Relaxed crystal structures

BaMgO2 (Cmcm), relaxed in r2SCAN:
{"group": "Cmcm", "cell": {"a": 3.484, "b": 12.075, "c": 5.985}, "sites": [["Ba", "4c", 0, 0.3717, 0.25], ["Mg", "4c", 0, 0.1039, 0.25], ["O", "4a", 0, 0, 0], ["O", "4c", 0, 0.6887, 0.25]]}

KLiF2 (Cmcm), relaxed in r2SCAN:
{"group": "Cmcm", "cell": {"a": 3.3, "b": 11.572, "c": 5.696}, "sites": [["K", "4c", 0, 0.3674, 0.25], ["Li", "4c", 0, 0.0994, 0.25], ["F", "4a", 0, 0, 0], ["F", "4c", 0, 0.6832, 0.25]]}

LiSrOF (Pnma), relaxed in r2SCAN:
{"group": "Pnma", "cell": {"a": 5.547, "b": 3.372, "c": 11.128}, "sites": [["Sr", "4c", 0.1132, 0.25, 0.1316], ["Li", "4c", 0.4231, 0.25, 0.925], ["F", "4c", 0.0889, 0.25, 0.7311], ["O", "4c", 0.2366, 0.25, 0.4816]]}

SrMgO2 (Pnma), relaxed in r2SCAN:
{"group": "Pnma", "cell": {"a": 5.71, "b": 3.416, "c": 10.847}, "sites": [["Sr", "4c", 0.0994, 0.25, 0.141], ["Mg", "4c", 0.411, 0.25, 0.8915], ["O", "4c", 0.1458, 0.25, 0.7505], ["O", "4c", 0.2033, 0.25, 0.476]]}

KCaSF (Pnma), relaxed in r2SCAN:
{"group": "Pnma", "cell": {"a": 6.375, "b": 5.169, "c": 11.868}, "sites": [["K", "4c", 0.1233, 0.25, 0.1365], ["Ca", "4c", 0.4753, 0.25, 0.8702], ["F", "4c", 0.292, 0.25, 0.7065], ["S", "4c", 0.1463, 0.25, 0.4104]]}

KCaSCl (Pnma), relaxed in r2SCAN:
{"group": "Pnma", "cell": {"a": 7.392, "b": 4.377, "c": 14.191}, "sites": [["K", "4c", 0.0896, 0.25, 0.1265], ["Ca", "4c", 0.4158, 0.25, 0.8996], ["Cl", "4c", 0.1487, 0.25, 0.7548], ["S", "4c", 0.2186, 0.25, 0.4858]]}

NaMgSCl (Pnma), relaxed in SCAN:
{"group": "Pnma", "cell": {"a": 6.972, "b": 3.917, "c": 12.913}, "sites": [["Na", "4c", 0.0903, 0.25, 0.1194], ["Mg", "4c", 0.4226, 0.25, 0.9081], ["Cl", "4c", 0.0694, 0.25, 0.7575], ["S", "4c", 0.2255, 0.25, 0.4847]]}

NaMgSF (Pnma), relaxed in r2SCAN:
{"group": "Pnma", "cell": {"a": 5.507, "b": 4.658, "c": 10.858}, "sites": [["Na", "4c", 0.1367, 0.25, 0.1453], ["Mg", "4c", 0.4678, 0.25, 0.8676], ["F", "4c", 0.2906, 0.25, 0.7063], ["S", "4c", 0.1563, 0.25, 0.4102]]}

Mg2SeS (Pnma), relaxed in SCAN:
{"group": "Pnma", "cell": {"a": 14.459, "b": 4.173, "c": 6.447}, "sites": [["Mg", "4c", 0.0519, 0.25, 0.8285], ["Mg", "4c", 0.2123, 0.25, 0.349], ["Se", "4c", 0.0434, 0.25, 0.2373], ["S", "4c", 0.2142, 0.25, 0.7291]]}

MgS (Pnma), relaxed in r2SCAN:
{"group": "Pnma", "cell": {"a": 14.111, "b": 4.101, "c": 6.402}, "sites": [["Mg", "4c", 0.0476, 0.25, 0.8282], ["Mg", "4c", 0.2074, 0.25, 0.3323], ["S", "4c", 0.0423, 0.25, 0.223], ["S", "4c", 0.2122, 0.25, 0.7155]]}

Mg2TeS (Pnma), relaxed in r2SCAN:
{"group": "Pnma", "cell": {"a": 15.225, "b": 4.309, "c": 6.707}, "sites": [["Mg", "4c", 0.0582, 0.25, 0.8296], ["Mg", "4c", 0.2219, 0.25, 0.3791], ["Te", "4c", 0.0481, 0.25, 0.2521], ["S", "4c", 0.2155, 0.25, 0.7482]]}

Mg2SeS (Pnma), relaxed in SCAN:
{"group": "Pnma", "cell": {"a": 16.896, "b": 4.105, "c": 5.737}, "sites": [["Mg", "4c", 0.9224, 0.25, 0.0615], ["Mg", "4c", 0.1919, 0.25, 0.4559], ["Se", "4c", 0.0679, 0.25, 0.2034], ["S", "4c", 0.3059, 0.25, 0.1906]]}

Mg2SeS (Pmmn), relaxed in SCAN:
{"group": "Pmmn", "origin": 2, "cell": {"a": 4.367, "b": 5.44, "c": 7.602}, "sites": [["Mg", "2a", 0.25, 0.25, 0.0728], ["Mg", "2b", 0.25, 0.75, 0.4049], ["Se", "2a", 0.25, 0.25, 0.4115], ["S", "2b", 0.25, 0.75, 0.0784]]}

Mg2SeS (Pnma), relaxed in r2SCAN:
{"group": "Pnma", "cell": {"a": 14.506, "b": 4.189, "c": 6.47}, "sites": [["Mg", "4c", 0.0519, 0.25, 0.8291], ["Mg", "4c", 0.2122, 0.25, 0.3484], ["Se", "4c", 0.0431, 0.25, 0.2376], ["S", "4c", 0.2141, 0.25, 0.7285]]}
